Relaxed surfaces of SbNi3 (Pm-3m)

Miller indices refer to the conventional cell with roughly a = 3.7 Å. A slab's termination, or an adsorbate's site, needn't be the most stable one. Unless it was free, the lattice is the bulk crystal's, which may come from another functional.

A (111) slab (12 Ni and 4 Sb atoms, net moment 0.8 μB), relaxed in r2SCAN:
16
Lattice="5.2221 0 0 2.6111 4.5225 0 0 0 20.6758" pbc="T T F"
Sb 0 0 6.934
Ni 2.611 0.034 7.25
Ni 1.335 2.244 7.25
Ni 3.887 2.244 7.25
Ni 1.286 0.742 9.27
Ni 3.936 0.742 9.27
Ni 2.611 3.038 9.27
Sb 5.222 3.015 9.288
Sb 2.611 1.507 11.388
Ni 5.222 1.485 11.406
Ni 3.897 3.78 11.406
Ni 6.547 3.78 11.406
Ni 3.946 2.278 13.426
Ni 6.498 2.278 13.426
Ni 5.222 4.488 13.426
Sb 0 0 13.741

A (111) slab with H added as an adsorbate (1 H, 36 Ni and 12 Sb atoms, net moment 2.2 μB), relaxed in r2SCAN with the first 24 atoms held:
49
Lattice="7.8332 4.5225 0 0 9.045 0 0 0 20.6758" pbc="T T F"
Sb 0 0 5.684
Sb 2.611 4.522 5.684
Sb 5.222 9.045 5.684
Ni 1.335 2.244 6
Ni 3.887 2.244 6
Ni 0 4.557 6
Ni 5.222 4.557 6
Ni 1.276 6.767 6
Ni 3.946 6.767 6
Ni 6.498 6.767 6
Ni 2.611 9.079 6
Ni 6.557 11.289 6
Ni 1.286 0.742 8.02
Sb 0 3.015 8.038
Ni 2.611 3.038 8.02
Sb 5.222 3.015 8.038
Ni 1.325 5.265 8.02
Ni 3.897 5.265 8.02
Ni 6.547 5.265 8.02
Sb 2.611 7.537 8.038
Ni 0 7.56 8.02
Ni 5.222 7.56 8.02
Ni 3.936 9.787 8.02
Ni 6.508 9.787 8.02
Sb 2.611 1.508 10.118
Sb 0 6.031 10.138
Sb 5.222 6.031 10.138
Ni 0.013 1.488 10.161
Ni 1.329 3.768 10.162
Ni 3.893 3.768 10.162
Ni 6.546 3.78 10.151
Ni 2.611 6.008 10.151
Ni 1.295 8.312 10.162
Ni 3.927 8.312 10.162
Ni 6.509 8.302 10.151
Ni 5.209 10.533 10.161
Ni 1.311 2.258 12.23
Ni 3.911 2.258 12.23
Ni 0.022 4.481 12.172
Ni 5.201 4.481 12.172
Ni 1.332 6.824 12.172
Ni 3.89 6.824 12.172
Ni 6.575 6.786 12.172
Ni 2.611 9.053 12.23
Ni 6.48 11.309 12.172
Sb 7.797 4.502 12.467
Sb 2.611 4.564 12.467
Sb 5.258 9.024 12.467
H 2.611 1.507 13.036

A (111) slab with H added as an adsorbate (1 H, 36 Ni and 12 Sb atoms, net moment 1.7 μB), relaxed in r2SCAN with the first 24 atoms held:
49
Lattice="7.8332 4.5225 0 0 9.045 0 0 0 20.6758" pbc="T T F"
Sb 0 0 5.684
Sb 2.611 4.522 5.684
Sb 5.222 9.045 5.684
Ni 1.335 2.244 6
Ni 3.887 2.244 6
Ni 0 4.557 6
Ni 5.222 4.557 6
Ni 1.276 6.767 6
Ni 3.946 6.767 6
Ni 6.498 6.767 6
Ni 2.611 9.079 6
Ni 6.557 11.289 6
Ni 1.286 0.742 8.02
Sb 0 3.015 8.038
Ni 2.611 3.038 8.02
Sb 5.222 3.015 8.038
Ni 1.325 5.265 8.02
Ni 3.897 5.265 8.02
Ni 6.547 5.265 8.02
Sb 2.611 7.537 8.038
Ni 0 7.56 8.02
Ni 5.222 7.56 8.02
Ni 3.936 9.787 8.02
Ni 6.508 9.787 8.02
Sb 2.601 1.513 10.146
Ni 3.9 3.787 10.147
Sb 0 6.018 10.146
Ni 2.618 6.007 10.147
Sb 5.232 6.036 10.146
Ni 1.282 8.296 10.147
Ni 3.933 8.309 10.147
Ni 5.215 10.529 10.147
Ni 6.551 12.819 10.147
Ni 0 1.479 10.16
Ni 1.33 3.783 10.16
Ni 6.503 8.305 10.16
Ni 1.298 2.266 12.246
Ni 3.937 2.293 12.167
Ni 0 4.513 12.246
Ni 5.239 4.489 12.167
Ni 1.343 6.786 12.167
Ni 3.896 6.815 12.167
Ni 6.536 6.788 12.246
Ni 2.594 9.011 12.167
Ni 6.49 11.308 12.167
Sb 2.643 4.541 12.49
Sb 0 9.008 12.49
Sb 5.19 9.063 12.49
H 0 3.015 12.944

A (111) slab with CO added as an adsorbate (1 C, 36 Ni, 1 O and 12 Sb atoms, net moment 1.6 μB), relaxed in r2SCAN with the first 24 atoms held:
50
Lattice="7.8332 4.5225 0 0 9.045 0 0 0 20.6758" pbc="T T F"
Sb 0 0 5.684
Sb 2.611 4.522 5.684
Sb 5.222 9.045 5.684
Ni 1.335 2.244 6
Ni 3.887 2.244 6
Ni 0 4.557 6
Ni 5.222 4.557 6
Ni 1.276 6.767 6
Ni 3.946 6.767 6
Ni 6.498 6.767 6
Ni 2.611 9.079 6
Ni 6.557 11.289 6
Ni 1.286 0.742 8.02
Sb 0 3.015 8.038
Ni 2.611 3.038 8.02
Sb 5.222 3.015 8.038
Ni 1.325 5.265 8.02
Ni 3.897 5.265 8.02
Ni 6.547 5.265 8.02
Sb 2.611 7.537 8.038
Ni 0 7.56 8.02
Ni 5.222 7.56 8.02
Ni 3.936 9.787 8.02
Ni 6.508 9.787 8.02
Sb 2.611 1.507 10.143
Sb 0 6.03 10.112
Sb 5.222 6.03 10.143
Ni 0 1.499 10.152
Ni 1.317 3.798 10.164
Ni 3.909 3.773 10.152
Ni 2.591 6.005 10.164
Ni 1.274 8.286 10.164
Ni 3.924 8.296 10.152
Ni 6.516 8.321 10.164
Ni 5.242 10.528 10.164
Ni 6.559 12.809 10.164
Ni 1.292 2.334 12.177
Ni 5.279 4.474 12.177
Ni 3.846 6.759 12.177
Ni 6.542 6.857 12.177
Ni 2.555 8.996 12.177
Ni 3.987 11.282 12.177
Ni 0 4.56 12.274
Ni 1.273 6.765 12.274
Ni 6.561 11.287 12.274
Sb 0 0.104 12.457
Sb 2.701 4.47 12.457
Sb 5.132 8.993 12.457
C 0.001 6.03 13.537
O 7.832 10.553 14.718
